Relaxed structures from a DFT study of interstitial H near the interface of SiO2 on the polar faces of 4H-SiC

They can include metastable forms and reference structures, such as a clean host or a free molecule. Learned potentials proposed many of the starting structures, and made any amorphous part.

A periodic cell (C91H9O63Si120, charge -1), relaxed in HSE06:
283
Lattice="11.0972 0 0 -0.4268 11.089 0 -0.8096 0.6209 25.9901" pbc="T T T"
C 4.058 4.632 0.512
C 3.166 7.623 0.636
C 7.963 1.046 0.741
C 4.935 1.631 0.655
C 0.968 5.299 0.732
C 6.153 6.861 0.712
C 8.271 9.03 0.71
C 10.85 0.112 0.778
C 1.886 2.38 0.77
C 10.013 3.051 0.801
C 7.031 3.889 0.788
C 9.183 6.067 0.813
C 0.181 8.288 0.813
C 5.304 9.816 0.789
C 2.317 10.56 0.77
Si 3.627 2.895 1.244
Si 2.75 5.85 1.183
Si 5.735 5.127 1.305
Si 4.874 8.085 1.343
Si 7.032 10.326 1.284
Si 1.459 0.661 1.394
Si 6.596 2.175 1.364
Si 0.606 3.578 1.398
Si 8.736 4.319 1.403
Si -0.228 6.583 1.447
Si 7.852 7.32 1.359
Si 1.893 8.817 1.355
Si 9.98 9.498 1.389
Si 4.034 11.041 1.373
Si 9.631 1.364 1.51
C 2.749 5.84 3.128
C 6.592 2.15 3.243
C 3.62 2.896 3.165
C 5.726 5.11 3.2
C 7.874 7.317 3.237
C 4.876 8.071 3.22
C 1.904 8.803 3.237
C 7.033 10.312 3.196
C 4.034 11.034 3.245
C 1.467 0.666 3.267
C 9.6 1.387 3.338
C 0.618 3.607 3.269
C 8.734 4.356 3.27
C -0.223 6.57 3.295
C 9.998 9.519 3.263
Si 2.34 4.122 3.828
Si 4.447 6.34 3.831
Si 6.59 8.57 3.842
Si 6.169 0.428 3.87
Si 3.184 1.177 3.865
Si 0.209 1.894 3.928
Si 8.296 2.632 3.9
Si 5.308 3.385 3.852
Si 10.444 4.842 3.901
Si 7.435 5.593 3.863
Si 1.496 7.07 3.858
Si 9.579 7.802 3.897
Si 3.605 9.305 3.873
Si 0.617 10.024 3.888
Si 8.726 10.749 3.906
C 5.311 3.379 5.745
C 2.342 4.12 5.73
C 7.439 5.595 5.747
C 4.452 6.341 5.726
C 1.492 7.07 5.746
C 6.589 8.564 5.733
C 6.169 0.415 5.753
C 3.183 1.171 5.758
C 0.199 1.896 5.793
C 8.294 2.63 5.773
C 10.441 4.848 5.772
C 9.583 7.806 5.772
C 3.606 9.302 5.758
C 0.621 10.027 5.773
C 8.726 10.753 5.777
Si 1.48 0.668 6.406
Si 9.578 1.393 6.39
Si 6.582 2.135 6.386
Si 3.611 2.889 6.394
Si 0.639 3.627 6.385
Si 8.725 4.36 6.38
Si 5.726 5.111 6.368
Si 2.761 5.838 6.383
Si -0.217 6.578 6.378
Si 7.861 7.327 6.37
Si 4.883 8.065 6.377
Si 1.907 8.796 6.395
Si 10.011 9.53 6.406
Si 7.017 10.277 6.397
Si 4.035 11.024 6.398
C 8.728 4.358 8.249
C 5.723 5.113 8.243
C -0.213 6.583 8.246
C 7.858 7.333 8.237
C 1.476 0.672 8.282
C 9.576 1.391 8.255
C 6.577 2.125 8.26
C 3.612 2.881 8.284
C 0.643 3.627 8.255
C 2.756 5.833 8.266
C 4.885 8.064 8.259
C 1.907 8.796 8.274
C 10.013 9.535 8.281
C 7.021 10.281 8.272
C 4.034 11.018 8.282
Si 6.986 3.857 8.84
Si 9.16 6.118 8.829
Si 7.873 0.917 8.918
Si 1.908 2.399 8.928
Si 10.038 3.106 8.851
Si 4.031 4.605 8.921
Si 1.052 5.346 8.912
Si 6.157 6.835 8.908
Si 3.186 7.556 8.913
Si 0.202 8.302 8.915
Si 8.297 9.047 8.906
Si 5.317 9.786 8.919
Si 2.327 10.525 8.917
Si -0.664 11.267 8.911
Si 4.879 1.644 8.959
C 10.05 3.095 10.706
C 6.977 3.848 10.685
C 9.158 6.123 10.671
C 7.88 0.927 10.822
C 1.902 2.412 10.828
C 4.036 4.599 10.821
C 1.045 5.338 10.816
C 6.147 6.845 10.792
C 3.177 7.527 10.787
C 0.207 8.299 10.794
C 8.303 9.045 10.794
C 5.355 9.798 10.788
C 2.299 10.543 10.782
C -0.674 11.278 10.797
C 4.871 1.627 10.872
Si 8.726 4.356 11.087
Si 1.468 0.677 11.407
Si 9.583 1.428 11.449
Si 6.59 2.156 11.444
Si 5.766 5.106 11.385
Si 2.762 5.836 11.446
Si -0.256 6.57 11.392
Si 7.865 7.302 11.384
Si 1.949 8.809 11.448
Si 10.023 9.537 11.391
Si 7.027 10.281 11.433
Si 3.606 2.886 11.495
Si 0.601 3.623 11.454
Si 4.837 8.123 11.502
Si 4.006 10.914 11.519
H 3.632 9.276 12.122
C 8.737 4.337 12.809
C 1.472 0.677 13.269
C 5.817 5.074 13.268
C -0.29 6.524 13.292
C 7.906 7.267 13.282
C 1.823 8.78 13.325
C 10.005 9.562 13.259
C 7.015 10.279 13.326
C 9.579 1.454 13.423
C 6.623 2.178 13.376
C 0.561 3.627 13.407
C 2.782 5.861 13.353
C 4.95 8.027 13.444
C 4.026 11.027 13.442
C 3.577 2.928 13.457
Si 10.189 4.792 13.835
Si 7.636 5.436 13.783
Si 9.598 7.813 13.835
Si 8.352 2.881 13.862
Si 5.347 3.409 13.949
Si 4.56 6.292 13.925
Si 1.408 7.063 13.903
Si 0.603 10.042 13.892
Si 8.722 10.776 13.918
Si 6.168 0.437 13.969
Si 3.161 1.159 13.97
Si 0.22 1.874 13.987
Si 2.248 4.2 14.031
Si 6.668 8.518 13.966
Si 3.552 9.213 13.959
C 8.718 4.404 15.123
H 1.249 7.084 15.353
O 9.555 7.947 15.469
O 0.65 10.226 15.538
O 6.107 0.451 15.592
O 2.933 1.055 15.603
O 5.511 3.605 15.587
O 4.778 6.13 15.559
O 7.011 8.563 15.598
O 3.316 8.931 15.62
O 8.743 10.52 15.554
O 0.407 1.665 15.655
O 2.003 4.478 15.656
Si 8.506 9.008 16.114
Si 1.514 0.554 16.215
H 8.701 4.444 16.208
Si 5.18 4.886 16.513
Si 6.224 0.765 17.147
H 10.387 1.754 17.069
Si 2.409 5.135 17.085
O 2.459 6.747 17.099
Si 3.078 8.255 17.072
O 7.444 1.801 17.345
O 3.88 4.55 17.414
O 6.269 5.249 17.649
O 4.887 1.479 17.741
O 8.77 8.953 17.686
O 4.53 8.21 17.778
O 1.213 11.498 17.82
O 10.019 1.559 17.942
O 6.067 10.432 17.887
O 2.08 9.095 18.045
O 1.51 4.593 18.322
Si 8.614 2.17 18.388
O 8.727 3.789 18.524
Si 5.572 9.079 18.628
O 8.948 6.49 18.719
Si 8.389 8 18.924
Si 1.479 10.314 18.918
O 6.779 8.081 19.025
Si 4.545 2.221 19.141
Si 5.868 5.036 19.24
O 2.982 2.603 19.288
O 5.466 3.489 19.443
Si 8.689 5.085 19.491
Si 1.882 3.718 19.643
H 4.825 5.946 19.704
O 0.076 10.012 19.656
O 8.188 1.471 19.786
O 4.866 9.547 19.993
O 7.21 5.235 20.128
O 2.513 10.651 20.146
O 0.522 3.025 20.186
O 4.957 1.158 20.277
O 9.038 8.608 20.26
O 9.771 4.864 20.665
Si 4.059 10.76 20.659
Si 10.094 9.691 20.809
O 2.434 4.66 20.873
Si 8.683 1.169 21.282
Si -0.517 3.608 21.293
O 9.259 10.983 21.314
O 9.548 2.465 21.744
O 1.057 6.698 21.766
O -0.244 9.009 22.07
O 7.356 0.938 22.206
Si 1.659 5.246 22.174
O 4.52 10.684 22.214
O 0.417 4.221 22.489
Si 0.196 7.634 22.764
Si 5.626 11.53 23.058
O 9.975 6.789 23.223
O 2.538 5.496 23.51
O 5.225 1.57 23.837
O 1.147 7.921 24.048
O 8.835 4.46 24.126
O 4.119 3.699 24.241
O 9.757 2.032 24.341
O 5.074 5.996 24.324
O 3.931 8.184 24.286
O 6.671 8.25 24.302
O 6.166 10.654 24.291
O 2.631 1.58 24.381
O 2.377 10.116 24.35
O 8.71 10.379 24.358
O -0.001 11.252 24.352
Si 9.593 5.876 24.492
Si 3.679 5.173 24.618
Si 4.083 2.202 24.762
Si 5.314 7.516 24.839
Si 2.437 8.563 24.78
Si 7.311 9.678 24.849
Si 1.499 11.323 24.922
Si 9.632 11.629 24.91
Si 8.797 3.122 25.071
O -0.097 5.67 25.31
O 7.445 2.146 25.355
O 8.552 6.76 25.37
H 0.993 3.009 25.666
H 6.253 4.497 25.684
H -0.648 8.864 25.709
H 4.466 10.448 25.687

A periodic cell (C91H9O63Si120, charge -1), relaxed in HSE06:
283
Lattice="11.0972 0 0 -0.4268 11.089 0 -0.8096 0.6209 25.9901" pbc="T T T"
C 4.057 4.634 0.512
C 3.165 7.624 0.637
C 7.962 1.048 0.741
C 4.934 1.634 0.656
C 0.968 5.3 0.732
C 6.153 6.863 0.711
C 8.271 9.032 0.709
C 10.849 0.114 0.777
C 1.886 2.381 0.77
C 10.013 3.053 0.801
C 7.03 3.891 0.787
C 9.182 6.069 0.812
C 0.181 8.29 0.813
C 5.304 9.817 0.79
C 2.317 10.561 0.77
Si 3.626 2.897 1.246
Si 2.749 5.851 1.184
Si 5.734 5.129 1.305
Si 4.874 8.087 1.344
Si 7.032 10.327 1.284
Si 1.458 0.662 1.394
Si 6.596 2.177 1.363
Si 0.606 3.579 1.399
Si 8.735 4.321 1.401
Si -0.228 6.585 1.447
Si 7.852 7.322 1.359
Si 1.893 8.819 1.356
Si 9.98 9.5 1.389
Si 4.033 11.043 1.373
Si 9.631 1.366 1.511
C 2.749 5.843 3.13
C 6.592 2.152 3.242
C 3.62 2.898 3.167
C 5.725 5.112 3.2
C 7.874 7.32 3.237
C 4.876 8.072 3.222
C 1.904 8.805 3.237
C 7.033 10.313 3.196
C 4.034 11.036 3.247
C 1.468 0.668 3.267
C 9.601 1.388 3.34
C 0.619 3.608 3.27
C 8.734 4.358 3.268
C -0.223 6.571 3.295
C 9.998 9.521 3.264
Si 2.341 4.126 3.831
Si 4.446 6.342 3.833
Si 6.59 8.572 3.844
Si 6.171 0.429 3.869
Si 3.184 1.179 3.866
Si 0.21 1.895 3.93
Si 8.296 2.634 3.897
Si 5.308 3.387 3.852
Si 10.444 4.843 3.899
Si 7.436 5.596 3.862
Si 1.496 7.072 3.859
Si 9.58 7.804 3.896
Si 3.605 9.307 3.874
Si 0.617 10.026 3.889
Si 8.725 10.75 3.908
C 5.311 3.381 5.746
C 2.343 4.126 5.736
C 7.44 5.597 5.747
C 4.452 6.344 5.73
C 1.493 7.072 5.747
C 6.589 8.566 5.737
C 6.172 0.417 5.752
C 3.184 1.173 5.76
C 0.201 1.897 5.796
C 8.294 2.634 5.769
C 10.442 4.846 5.769
C 9.583 7.807 5.771
C 3.607 9.304 5.76
C 0.621 10.029 5.775
C 8.723 10.754 5.78
Si 1.481 0.667 6.412
Si 9.576 1.397 6.389
Si 6.585 2.138 6.383
Si 3.611 2.892 6.396
Si 0.64 3.627 6.389
Si 8.726 4.362 6.378
Si 5.727 5.112 6.367
Si 2.761 5.845 6.392
Si -0.217 6.576 6.374
Si 7.863 7.329 6.37
Si 4.883 8.068 6.38
Si 1.907 8.798 6.397
Si 10.01 9.531 6.407
Si 7.016 10.278 6.404
Si 4.04 11.027 6.393
C 9.573 1.395 8.248
C 8.729 4.359 8.248
C 5.724 5.115 8.243
C -0.213 6.577 8.237
C 7.861 7.336 8.238
C 1.48 0.67 8.29
C 6.58 2.129 8.258
C 3.612 2.886 8.286
C 0.645 3.627 8.258
C 2.758 5.844 8.281
C 4.885 8.066 8.267
C 1.907 8.798 8.276
C 10.012 9.536 8.28
C 7.017 10.281 8.287
C 4.042 11.024 8.275
Si 6.99 3.86 8.838
Si 9.162 6.118 8.827
Si 7.875 0.92 8.92
Si 4.882 1.653 8.944
Si 1.908 2.397 8.941
Si 10.039 3.106 8.852
Si 4.03 4.61 8.924
Si 1.051 5.345 8.917
Si 6.163 6.836 8.896
Si 3.185 7.571 8.934
Si 0.197 8.295 8.904
Si 8.302 9.05 8.92
Si 5.311 9.787 8.928
Si 2.341 10.525 8.916
Si -0.669 11.271 8.91
C 10.048 3.1 10.707
C 6.981 3.851 10.683
C 9.157 6.12 10.67
C 7.872 0.927 10.824
C 1.903 2.394 10.833
C 4.035 4.61 10.823
C 1.05 5.335 10.82
C 6.165 6.834 10.786
C 3.181 7.579 10.826
C 0.186 8.257 10.766
C 8.311 9.051 10.801
C 5.318 9.786 10.826
C 2.37 10.537 10.775
C -0.698 11.302 10.774
C 4.882 1.656 10.866
Si 8.73 4.358 11.091
Si 1.458 0.616 11.434
Si 6.603 2.167 11.449
Si 5.768 5.096 11.386
Si -0.26 6.556 11.394
Si 7.887 7.312 11.387
Si 10.074 9.56 11.43
Si 7.032 10.275 11.44
Si 9.582 1.43 11.451
Si 3.59 2.896 11.498
Si 0.608 3.611 11.457
Si 2.761 5.855 11.451
Si 4.889 8.063 11.463
Si 1.85 8.847 11.453
Si 4.029 11 11.477
H 0.623 10.028 12.048
C 8.737 4.339 12.812
C 1.487 0.736 13.287
C 5.818 5.081 13.265
C -0.288 6.537 13.297
C 7.897 7.263 13.282
C 1.916 8.757 13.328
C 9.959 9.547 13.297
C 7.011 10.283 13.329
C 9.58 1.453 13.432
C 6.62 2.179 13.378
C 0.558 3.635 13.412
C 2.785 5.849 13.356
C 4.924 8.053 13.407
C 4.016 10.981 13.403
C 3.589 2.925 13.46
Si 10.192 4.8 13.838
Si 7.636 5.437 13.784
Si 0.619 10.052 13.78
Si 8.357 2.881 13.868
Si 4.553 6.297 13.913
Si 1.426 7.062 13.903
Si 9.586 7.816 13.854
Si 8.718 10.771 13.94
Si 6.162 0.429 13.957
Si 3.159 1.157 13.967
Si 0.224 1.883 14.001
Si 5.349 3.416 13.95
Si 2.248 4.192 14.032
Si 6.665 8.525 13.954
Si 3.561 9.207 14.043
C 8.716 4.409 15.126
H 1.252 7.098 15.351
O 4.79 6.157 15.547
O 9.525 7.924 15.491
O 0.676 10.209 15.471
O 6.063 0.448 15.579
O 2.956 1.034 15.6
O 5.515 3.625 15.586
O 6.987 8.56 15.589
O 8.715 10.521 15.579
O 0.413 1.653 15.665
O 2.004 4.474 15.656
O 3.36 8.951 15.675
Si 8.484 9.002 16.12
Si 1.521 0.516 16.18
H 8.699 4.452 16.211
Si 5.185 4.909 16.507
Si 6.214 0.749 17.137
H 10.407 1.732 17.082
Si 2.407 5.13 17.084
O 2.453 6.743 17.092
Si 3.081 8.241 17.112
O 7.446 1.771 17.329
O 3.885 4.566 17.406
O 6.268 5.273 17.648
O 4.887 1.467 17.744
O 8.742 8.949 17.694
O 4.528 8.175 17.823
O 1.212 11.467 17.792
O 6.051 10.408 17.866
O 10.021 1.554 17.951
O 2.078 9.075 18.073
O 1.511 4.592 18.322
Si 8.608 2.155 18.378
O 8.708 3.777 18.514
Si 5.572 9.071 18.645
O 8.941 6.479 18.712
Si 8.386 7.989 18.931
Si 1.475 10.315 18.917
Si 4.547 2.221 19.136
O 6.777 8.078 19.057
Si 5.867 5.04 19.237
O 2.984 2.603 19.278
O 5.47 3.49 19.421
Si 8.682 5.073 19.482
Si 1.883 3.713 19.641
H 4.821 5.942 19.711
O 0.073 10.02 19.66
O 8.177 1.462 19.779
O 4.869 9.563 20.001
O 7.207 5.23 20.128
O 2.51 10.664 20.141
O 0.525 3.015 20.183
O 4.956 1.171 20.285
O 9.053 8.588 20.262
O 9.771 4.85 20.65
Si 4.053 10.773 20.662
Si 10.093 9.686 20.81
O 2.433 4.656 20.873
Si 8.675 1.161 21.275
Si -0.518 3.599 21.286
O 9.245 10.971 21.31
O 9.547 2.454 21.735
O 1.055 6.695 21.764
O -0.24 9.011 22.073
O 7.35 0.937 22.203
Si 1.655 5.242 22.172
O 4.508 10.694 22.219
O 0.411 4.217 22.483
Si 0.197 7.633 22.764
Si 5.621 11.532 23.059
O 9.975 6.789 23.222
O 2.533 5.491 23.509
O 5.228 1.575 23.842
O 1.149 7.918 24.047
O 8.834 4.461 24.126
O 4.117 3.701 24.241
O 9.757 2.034 24.339
O 5.07 5.998 24.322
O 3.931 8.188 24.285
O 6.671 8.25 24.302
O 2.374 10.116 24.349
O 6.164 10.653 24.289
O 2.631 1.581 24.38
O 8.708 10.382 24.357
O -0.002 11.255 24.352
Si 9.593 5.877 24.492
Si 3.676 5.175 24.617
Si 4.082 2.204 24.764
Si 5.313 7.518 24.838
Si 2.436 8.564 24.78
Si 7.31 9.679 24.847
Si 1.498 11.325 24.921
Si 9.631 11.632 24.909
Si 8.797 3.123 25.071
O -0.097 5.67 25.31
O 7.447 2.145 25.355
O 8.553 6.763 25.37
H 0.994 3.01 25.667
H 6.251 4.5 25.683
H -0.648 8.866 25.709
H 4.465 10.449 25.688
